Relaxed structures: C2/m In2Ge2O7(110) on P63/mmc MoS2(0001)

3 cells of In2Ge2O7(110) on 9 of MoS2(0001), with [1-10] along [1-100]; the film is strained by +1.5% and −4.7% in the plane and +1.9% along its normal. The learned potential PET-MAD placed the film on the substrate, for up to three pairs of terminations. DFT then relaxed up to 6 Å on each side of the interface, with the rest of the substrate held and the rest of the film rigid, and the same atoms of each slab alone.

The interface (24 Ge, 24 In, 36 Mo, 84 O and 72 S atoms), relaxed in r2SCAN+rVV10:
240
Lattice="0 5.4989 0 -14.2865 -2.7494 0 0 0 60.48" pbc="T T F"
S -12.7 -1.832 7.743
S -9.526 -1.832 7.743
S -11.113 0.918 7.743
S -7.938 0.918 7.743
S -4.763 0.918 7.743
S -1.589 0.918 7.743
S -6.351 3.667 7.743
S -3.176 3.667 7.743
S -0.001 3.667 7.743
Mo -11.114 -0.916 9.298
Mo -7.939 -0.916 9.298
Mo -4.764 -0.916 9.298
Mo -12.701 1.833 9.298
Mo -9.527 1.833 9.298
Mo -6.352 1.833 9.298
Mo -3.177 1.833 9.298
Mo -0.002 1.833 9.298
Mo -1.59 4.583 9.298
S -12.701 -1.831 10.854
S -9.526 -1.831 10.854
S -11.114 0.918 10.854
S -7.939 0.918 10.854
S -4.764 0.918 10.854
S -1.589 0.918 10.854
S -6.352 3.668 10.854
S -3.177 3.668 10.854
S -0.002 3.668 10.854
S -11.112 -0.916 13.904
S -7.937 -0.916 13.904
S -4.762 -0.916 13.904
S -12.699 1.833 13.904
S -9.524 1.833 13.904
S -6.349 1.833 13.904
S -3.175 1.833 13.904
S 0 1.833 13.904
S -1.587 4.582 13.904
Mo -12.699 -1.833 15.46
Mo -9.524 -1.833 15.46
Mo -11.112 0.916 15.46
Mo -7.937 0.916 15.46
Mo -4.762 0.916 15.46
Mo -1.587 0.916 15.46
Mo -6.349 3.666 15.46
Mo -3.175 3.666 15.46
Mo 0 3.666 15.46
S -11.112 -0.916 17.015
S -7.937 -0.916 17.015
S -4.762 -0.916 17.015
S -12.699 1.833 17.015
S -9.524 1.833 17.015
S -6.349 1.833 17.015
S -3.175 1.833 17.015
S 0 1.833 17.015
S -1.587 4.582 17.015
S -12.699 -1.833 20.105
S -9.524 -1.833 20.105
S -11.112 0.916 20.105
S -7.937 0.916 20.105
S -4.762 0.916 20.105
S -1.587 0.916 20.105
S -6.349 3.666 20.105
S -3.175 3.666 20.105
S 0 3.666 20.105
Mo -11.112 -0.916 21.661
Mo -7.937 -0.916 21.661
Mo -4.762 -0.916 21.661
Mo -12.699 1.833 21.661
Mo -9.524 1.833 21.661
Mo -6.349 1.833 21.661
Mo -3.175 1.833 21.661
Mo 0 1.833 21.661
Mo -1.587 4.582 21.661
S -12.699 -1.833 23.216
S -9.524 -1.833 23.216
S -11.112 0.916 23.216
S -7.937 0.916 23.216
S -4.762 0.916 23.216
S -1.587 0.916 23.216
S -6.349 3.666 23.216
S -3.175 3.666 23.216
S 0 3.666 23.216
S -11.118 -0.923 26.248
S -9.516 1.808 26.246
S -7.916 -0.939 26.265
S -12.704 1.838 26.259
S -6.323 1.818 26.301
S -3.181 1.835 26.337
S -0.017 1.836 26.288
S -4.749 4.58 26.333
S -1.604 4.593 26.308
Mo -12.693 -1.829 27.819
Mo -14.276 0.929 27.828
Mo -11.11 0.909 27.806
Mo -7.94 0.897 27.819
Mo -9.53 3.644 27.793
Mo -4.764 0.909 27.894
Mo -1.581 0.923 27.874
Mo -6.352 3.647 27.857
Mo -3.168 3.665 27.891
S -14.253 -0.891 29.398
S -11.094 -0.924 29.361
S -7.979 -0.945 29.359
S -12.68 1.847 29.367
S -9.529 1.815 29.358
S -6.388 1.815 29.407
S -3.166 1.831 29.449
S -4.778 4.56 29.447
S -1.548 4.587 29.403
O -12.117 0.55 32.046
O -7.345 -0.328 32.062
O -2.635 4.248 32.051
O -0.512 0.744 32.289
O -5.216 1.665 32.295
O -10.111 2.684 32.311
In -13.738 -0.378 32.834
In -8.971 -1.244 32.858
In -4.235 3.326 32.859
Ge -6.274 0.56 33.113
Ge -11.073 1.473 33.1
Ge -1.54 5.106 33.102
O -10.087 0.237 33.931
O -0.599 3.826 33.92
O -5.357 -0.715 33.963
O -7.32 1.395 34.239
O -2.549 0.377 34.309
O -12.125 2.195 34.302
O -8.31 -1.565 34.825
O -13.073 -0.692 34.807
O -3.554 2.979 34.818
Ge -12.366 -2.106 35.548
Ge -7.6 2.51 35.55
Ge -2.833 1.567 35.55
In -9.535 -0.164 35.993
In -14.282 0.741 35.979
In -4.752 4.41 36.002
O -10.9 -1.735 36.404
O -1.375 1.943 36.417
O -6.141 2.86 36.422
O -3.872 0.675 36.623
O -8.638 1.595 36.602
O -13.403 2.501 36.623
O -8.563 -1.403 37.507
O -13.325 -0.487 37.507
O -6.094 -0.058 37.535
O -10.856 0.858 37.535
O -3.801 3.179 37.507
O -1.332 4.524 37.535
In -0.462 0.815 38.068
In -5.224 1.732 38.068
In -9.986 2.648 38.068
Ge -7.188 -1.007 38.496
Ge -11.95 -0.09 38.496
Ge -2.426 3.575 38.496
O -11.173 -1.435 39.314
O -1.649 2.231 39.314
O -6.411 3.147 39.314
O -7.831 0.053 39.701
O -12.594 0.969 39.701
O -3.069 4.635 39.701
O -14.021 -2.124 40.08
O -4.497 1.542 40.08
O -9.259 2.458 40.08
Ge -3.719 0.199 40.9
Ge -8.481 1.116 40.9
Ge -13.244 2.032 40.9
In -10.446 -1.622 41.327
In -0.922 2.044 41.327
In -5.684 2.96 41.327
O -4.814 -0.749 41.861
O -9.576 0.168 41.861
O -2.346 0.599 41.89
O -7.108 1.515 41.89
O -11.87 2.431 41.89
O -0.052 3.834 41.861
O -14.213 -1.908 42.859
O -11.744 -0.563 42.887
O -4.689 1.758 42.859
O -9.451 2.675 42.859
O -2.219 3.103 42.887
O -6.982 4.019 42.887
In -6.112 0.311 43.42
In -10.874 1.227 43.42
In -1.349 4.893 43.42
Ge -12.838 -1.511 43.848
Ge -3.313 2.155 43.848
Ge -8.075 3.071 43.848
O -2.537 0.81 44.667
O -7.299 1.726 44.667
O -12.061 2.643 44.667
O -8.719 -1.368 45.053
O -13.481 -0.451 45.053
O -3.957 3.214 45.053
O -5.385 0.121 45.432
O -10.147 1.037 45.432
O -0.623 4.703 45.432
Ge -9.369 -0.305 46.252
Ge -14.131 0.611 46.252
Ge -4.607 4.277 46.252
In -1.81 0.623 46.679
In -6.572 1.539 46.679
In -11.334 2.456 46.679
O -10.464 -1.253 47.213
O -7.996 0.094 47.242
O -12.758 1.011 47.242
O -0.94 2.413 47.213
O -5.702 3.329 47.213
O -3.234 4.676 47.242
O -12.678 -1.979 48.151
O -3.154 1.687 48.151
O -7.916 2.603 48.151
O -5.656 0.423 48.338
O -10.418 1.34 48.338
O -0.894 5.006 48.338
In -7.018 -1.139 48.765
In -11.78 -0.222 48.765
In -2.255 3.444 48.765
Ge -4.199 0.79 49.212
Ge -8.961 1.707 49.212
Ge -13.724 2.623 49.212
O -3.496 -0.647 49.912
O -8.258 0.269 49.912
O -13.02 1.186 49.912
O -14.017 -1.75 50.507
O -4.492 1.916 50.507
O -9.254 2.833 50.507
O -11.222 -0.608 50.834
O -1.698 3.058 50.834
O -6.46 3.974 50.834
Ge -10.278 -1.868 51.691
Ge -0.753 1.798 51.691
Ge -5.515 2.715 51.691
In -7.605 -0.042 51.881
In -12.367 0.875 51.881
In -2.843 4.54 51.881
O -1.78 0.645 52.487
O -6.542 1.562 52.487
O -11.304 2.478 52.487
O -9.197 -0.971 52.726
O -13.959 -0.054 52.726
O -4.435 3.612 52.726

The strained slab of C2/m In2Ge2O7(110) alone (24 Ge, 24 In and 84 O atoms), relaxed in r2SCAN+rVV10:
132
Lattice="0 5.4989 0 -14.2865 -2.7494 0 0 0 34.56" pbc="T T F"
O -7.365 -0.361 6.933
O -12.128 0.556 6.933
O -2.603 4.222 6.933
O -0.507 0.776 7.19
O -5.27 1.692 7.19
O -10.032 2.609 7.19
In -8.959 -1.286 7.771
In -13.722 -0.37 7.771
In -4.197 3.296 7.771
Ge -6.29 0.532 7.979
Ge -11.053 1.448 7.979
Ge -1.528 5.114 7.978
O -5.345 -0.731 8.831
O -10.107 0.185 8.831
O -0.583 3.852 8.83
O -2.561 0.389 9.17
O -7.322 1.306 9.17
O -12.085 2.222 9.171
O -13.066 -0.695 9.734
O -3.543 2.971 9.733
O -8.304 3.887 9.733
Ge -12.358 -2.125 10.448
Ge -2.834 1.542 10.447
Ge -7.596 2.458 10.448
In -9.531 -0.194 10.892
In -0.007 3.471 10.892
In -4.769 4.388 10.892
O -10.901 -1.755 11.319
O -1.378 1.911 11.319
O -6.139 2.828 11.319
O -3.877 0.647 11.514
O -8.639 1.564 11.514
O -13.401 2.479 11.514
O -8.566 -1.427 12.413
O -13.328 -0.511 12.413
O -6.096 -0.083 12.441
O -10.859 0.834 12.441
O -3.804 3.155 12.413
O -1.334 4.5 12.441
In -0.464 0.791 12.974
In -5.226 1.708 12.974
In -9.988 2.624 12.974
Ge -7.19 -1.031 13.402
Ge -11.952 -0.114 13.402
Ge -2.428 3.551 13.402
O -11.176 -1.459 14.22
O -1.652 2.207 14.22
O -6.414 3.123 14.22
O -7.834 0.029 14.607
O -12.596 0.945 14.607
O -3.072 4.611 14.607
O -14.024 -2.148 14.986
O -4.5 1.518 14.986
O -9.262 2.434 14.986
Ge -3.722 0.175 15.806
Ge -8.484 1.092 15.806
Ge -13.246 2.008 15.806
In -10.449 -1.646 16.233
In -0.924 2.02 16.233
In -5.686 2.936 16.233
O -4.817 -0.773 16.767
O -9.579 0.144 16.767
O -2.348 0.575 16.796
O -7.111 1.491 16.796
O -11.873 2.407 16.796
O -0.054 3.81 16.767
O -14.216 -1.932 17.765
O -11.746 -0.587 17.793
O -4.692 1.734 17.765
O -9.454 2.651 17.765
O -2.222 3.079 17.793
O -6.984 3.995 17.793
In -6.114 0.287 18.326
In -10.876 1.203 18.326
In -1.352 4.869 18.326
Ge -12.84 -1.535 18.754
Ge -3.316 2.131 18.754
Ge -8.078 3.047 18.754
O -2.539 0.786 19.572
O -7.302 1.702 19.572
O -12.064 2.619 19.572
O -8.722 -1.392 19.959
O -13.484 -0.475 19.959
O -3.96 3.19 19.959
O -5.388 0.097 20.338
O -10.15 1.013 20.338
O -0.625 4.679 20.338
Ge -9.372 -0.329 21.158
Ge -14.134 0.587 21.158
Ge -4.61 4.253 21.158
In -1.812 0.599 21.585
In -6.574 1.515 21.585
In -11.336 2.432 21.585
O -10.467 -1.277 22.119
O -7.998 0.07 22.148
O -12.761 0.987 22.148
O -0.942 2.389 22.119
O -5.704 3.305 22.119
O -3.236 4.652 22.148
O -12.681 -2.003 23.056
O -3.156 1.663 23.056
O -7.918 2.579 23.056
O -5.658 0.399 23.243
O -10.421 1.316 23.243
O -0.896 4.982 23.243
In -7.02 -1.163 23.671
In -11.782 -0.246 23.671
In -2.258 3.42 23.671
Ge -4.202 0.766 24.117
Ge -8.964 1.682 24.117
Ge -13.726 2.599 24.117
O -3.498 -0.671 24.818
O -8.26 0.245 24.818
O -13.023 1.162 24.818
O -14.019 -1.774 25.413
O -4.495 1.892 25.413
O -9.257 2.809 25.413
O -11.225 -0.632 25.739
O -1.7 3.034 25.739
O -6.462 3.95 25.739
Ge -10.28 -1.892 26.597
Ge -0.756 1.774 26.597
Ge -5.518 2.691 26.597
In -7.607 -0.066 26.787
In -12.37 0.85 26.787
In -2.845 4.516 26.787
O -1.783 0.622 27.393
O -6.545 1.538 27.393
O -11.307 2.454 27.393
O -9.2 -0.995 27.632
O -13.962 -0.078 27.632
O -4.437 3.588 27.632
